Relaxed structures: amorphous Si72Ca28 oxide

A learned potential made each cell by melting and quenching, and DFT then relaxed it at 0 K.

A cell of the glass, with its volume free (Ca10O62Si26), relaxed in r2SCAN+rVV10:
98
Lattice="10.9603 0 0 0 10.9603 0 0 0 10.9603" pbc="T T T"
O 4.674 5.641 0.15
Ca 2.298 6.741 0.35
O 2.142 9.383 0.386
O 9.335 1.066 0.635
O 3.608 3.329 0.689
Si 10.318 10.829 0.683
O 7.536 8.496 0.893
O 2.959 0.89 1.116
O 5.728 10.742 1.092
Si 4.326 4.602 1.344
Si 6.976 3.389 1.364
O 9.847 9.477 1.511
Si 2.14 10.549 1.58
O 0.615 0.186 1.723
O 8.312 4.076 1.833
O 7.002 1.872 1.979
O 5.693 4.163 2.127
Ca 9.788 5.773 2.064
Si 8.438 8.955 2.136
O 0.321 3.687 2.241
Si 6.463 0.386 2.403
Ca 9.495 2.222 2.429
O 3.373 5.452 2.366
O 1.155 6.808 2.411
O 7.723 10.322 2.744
O 2.497 9.835 2.952
O 8.919 7.819 3.169
Si 2.183 6.07 3.402
Ca 0.271 9.056 3.46
Si 0.881 3.457 3.717
O 5.696 0.466 3.802
O 1.969 2.319 4.145
O 1.521 4.861 4.264
Ca 6.631 4.786 4.433
O 9.048 5.011 4.387
O 10.514 2.851 4.525
O 2.881 7.061 4.537
Ca 4.069 9.777 4.523
O 9.694 10.266 4.816
O 7.833 2.739 4.865
O 6.049 8.739 4.878
Si 9.18 3.59 5.144
Ca 7.508 10.463 5.126
O 0.448 7.608 5.199
Ca 9.281 6.935 5.405
Si 2.087 1.459 5.534
O 0.844 0.381 5.629
O 3.493 0.728 5.553
Ca 5.488 1.731 5.828
O 6.959 6.418 5.841
Si 1.892 7.466 5.839
O 5.332 3.979 6.075
Si 6.538 7.909 6.16
Si 10.34 10.848 6.16
O 2.389 8.981 6.32
O 8.001 8.662 6.628
O 9.563 3.777 6.735
O 9.454 1.142 6.792
O 1.965 2.422 6.881
O 2.132 6.404 7.033
O 6.189 10.862 6.992
O 5.562 8.269 7.424
O 10.213 9.736 7.376
O 9.813 7.108 7.638
Si 9.587 2.475 7.723
Si 5.165 4.138 7.65
Si 9.162 8.552 7.829
Si 2.357 9.811 7.759
Si 5.425 9.822 7.947
O 3.6 4.391 8.029
O 3.864 10.222 7.995
O 1.53 0.211 8.087
Si 1.494 1.817 8.325
O 5.819 2.739 8.271
Si 2.734 5.728 8.383
O 10.954 2.391 8.577
O 5.925 5.259 8.563
O 8.413 2.812 8.771
O 1.73 8.773 8.82
O 3.824 6.788 9.089
Ca 10.429 5.91 9.338
O 8.518 8.65 9.328
Si 6.976 2.496 9.418
O 1.649 5.421 9.504
O 5.745 9.823 9.551
O 2.264 2.166 9.702
Si 5.257 6.242 9.664
O 7.075 0.982 9.951
O 6.39 7.265 10.029
O 4.604 1.247 10.203
Si 0.954 9.013 10.223
O 10.921 10.29 10.233
Si 5.785 0.165 10.475
Si 7.891 7.65 10.499
O 0.369 7.598 10.628
O 6.667 3.426 10.732
Si 3.319 1.917 10.894
O 8.821 6.396 10.86

A cell of the glass, with its volume free (Ca10O62Si26), relaxed in r2SCAN+rVV10:
98
Lattice="11.0457 0 0 0 11.0457 0 0 0 11.0457" pbc="T T T"
O 5.971 2.311 0.141
O 0.225 5.548 0.052
O 3.206 7.742 0.149
O 0.089 0.739 0.318
O 2.14 9.983 0.257
Si 0.578 4.004 0.433
O 6.662 4.74 0.595
Si 0.006 7.003 0.687
Si 9.862 1.58 0.783
O 10.262 3.211 0.923
O 6.793 0.113 1.094
O 9.499 7.208 1.086
Si 3.483 9.079 1.191
Ca 3.883 5.687 1.287
O 4.226 10.585 1.282
O 4.863 8.22 1.741
O 1.538 4.203 1.788
O 0.815 7.178 2.075
Si 5.554 11.032 2.11
O 2.08 1.627 2.215
Si 6.77 4.831 2.199
Ca 0.839 10.874 2.24
O 9.52 1.146 2.32
O 3.959 3.47 2.374
Si 8.69 6.92 2.433
O 7.43 7.911 2.405
O 8.294 5.328 2.56
O 2.526 8.97 2.552
Si 2.347 3.111 2.695
O 5.643 5.778 2.768
Si 5.945 8.299 2.943
O 6.613 3.386 2.988
O 5.197 1.234 3.067
Si 1.953 7.539 3.191
O 6.113 9.973 3.218
O 3.021 6.39 3.329
Si 5.115 2.811 3.35
Ca 9.451 3.228 3.673
O 9.567 7.251 3.745
Ca 8.776 10.72 3.837
O 10.98 10.149 4.165
O 2.069 3.344 4.265
O 5.556 7.909 4.415
O 1.401 7.986 4.68
O 4.6 3.162 4.842
Ca 4.746 5.946 4.897
O 8.962 1.561 5.035
Si 1.043 9.551 5.158
Si 9.172 7.245 5.308
O 2.433 10.329 5.342
O 10.055 4.275 5.438
Ca 4.608 9.603 5.532
Si 3.073 3.425 5.576
O 7.841 6.34 5.604
O 8.671 8.787 5.602
O 3.197 4.913 6.176
O 10.395 6.767 6.238
O 7.769 10.967 6.521
Si 8.841 1.195 6.57
O 6.779 4.158 6.585
O 2.68 2.408 6.726
O 4.328 7.572 6.734
O 0.468 9.387 6.718
Si 10.364 5.111 6.754
Ca 1.947 6.705 6.875
Si 7.573 5.518 6.998
Si 8.007 9.437 6.965
O 10.234 0.581 7.217
O 6.606 8.805 7.335
Ca 2.435 0.353 7.385
O 4.607 10.693 7.425
O 5.588 2.045 7.607
O 8.258 2.264 7.613
O 0.674 4.953 7.555
O 8.982 5.205 7.707
Si 6.834 3.025 7.763
Si 5.542 7.639 7.784
Si 10.572 10.154 7.806
O 6.503 6.337 7.886
O 9.183 9.361 8.098
Si 5.059 0.755 8.489
Ca 2.622 4.018 8.597
O 2.84 6.238 8.962
O 2.403 8.781 8.98
O 0.465 10.347 9.117
O 6.768 3.77 9.197
O 3.693 1.175 9.25
O 4.955 7.939 9.272
O 6.361 0.399 9.482
Si 3.395 7.577 9.557
Si 1.303 9.311 10.071
O 1.408 3.252 10.359
O 4.354 4.32 10.428
Si 5.851 3.819 10.545
O 0.331 8.157 10.639
Si 6.971 1.076 10.835
O 8.546 1.456 10.824
Ca 2.404 1.331 11.008

A cell of the glass, with its volume free (Ca10O62Si26), relaxed in r2SCAN+rVV10:
98
Lattice="11.0847 0 0 0 11.0847 0 0 0 11.0847" pbc="T T T"
O 5.249 3.5 0.092
O 8.556 6.057 0.138
O 4.307 0.896 0.445
O 1.622 10.283 0.428
O 6.41 9.298 0.817
Ca 10.916 0.418 1.138
O 1.502 4.654 1.117
Si 2.196 3.168 1.169
O 4.762 5.63 1.403
Si 9.096 6.683 1.525
O 1.355 1.926 1.615
O 8.787 8.271 1.552
Si 5.044 4.076 1.734
O 10.675 6.366 1.653
Si 7.618 9.355 1.839
O 3.571 3.31 2.02
O 8.575 10.691 2.109
Ca 3.033 0.172 2.236
Si 0.957 5.729 2.212
Ca 4.988 7.678 2.254
O 2.057 6.909 2.393
O 6.079 3.581 2.802
O 8.29 6.071 2.767
O 3.278 9.032 3.174
O 9.593 1.575 3.275
O 6.822 9.231 3.305
Si 2.064 8.067 3.548
Si 8.838 0.184 3.621
O 0.805 5.048 3.649
O 0.577 8.738 3.652
O 4.844 0.131 3.8
O 9.223 3.994 3.982
O 1.49 0.03 4.058
Si 8.746 5.554 4.235
O 5.255 6.817 4.165
Si 6.142 10.426 4.229
O 7.419 0.406 4.394
Si 9.982 2.662 4.427
O 9.882 10.411 4.494
O 0.484 2.732 4.61
Si 0.401 10.08 4.579
Ca 6.599 2.944 4.811
O 2.894 3.994 4.91
Si 1.262 4.141 4.911
O 7.37 5.285 5.083
O 9.73 6.392 5.112
O 2.248 7.504 5.082
Si 5.973 6.11 5.347
Ca 3.335 10.39 5.467
O 5.744 9.676 5.638
O 9.237 2.2 5.817
O 5.21 4.737 5.869
Si 3.662 4.521 6.242
O 0.778 9.799 6.183
O 0.893 4.628 6.373
O 6.216 7.176 6.579
Si 2.358 7.249 6.656
Si 6.355 8.758 6.835
O 3.205 5.909 6.887
O 3.678 0.769 6.988
O 5.955 2.367 6.956
Ca 10.011 5.459 7.068
O 7.887 9.203 7.057
O 3.272 8.462 7.301
O 10.898 0.803 7.352
Si 9.774 1.979 7.371
O 3.539 3.393 7.427
Si 4.506 1.99 7.514
O 0.983 7.203 7.536
Si 0.262 10.358 7.639
O 10.338 3.322 7.983
O 8.483 1.492 8.224
O 5.564 9.173 8.218
O 10.166 9.41 8.213
Ca 1.395 3.466 8.451
Si 8.606 9.17 8.512
O 8.132 5.159 8.723
Si 4.183 8.403 8.697
O 1.397 10.36 8.776
Ca 6.937 3.224 8.995
Si 0.853 6.791 9.142
O 4.735 1.936 9.168
O 10.353 6.435 9.268
O 4.41 6.998 9.335
O 8.228 7.798 9.251
O 1.662 5.452 9.42
O 8.024 10.329 9.478
Si 8.742 6.304 9.634
Si 8.511 0.813 9.762
O 3.565 9.462 9.811
O 1.342 8.04 10.056
Si 1.93 9.589 10.123
Ca 5.75 10.694 10.302
O 9.953 0.88 10.387
O 7.216 1.459 10.429
Ca 3.592 5.482 10.566
Si 4.286 2.241 10.706
O 2.767 2.99 10.651
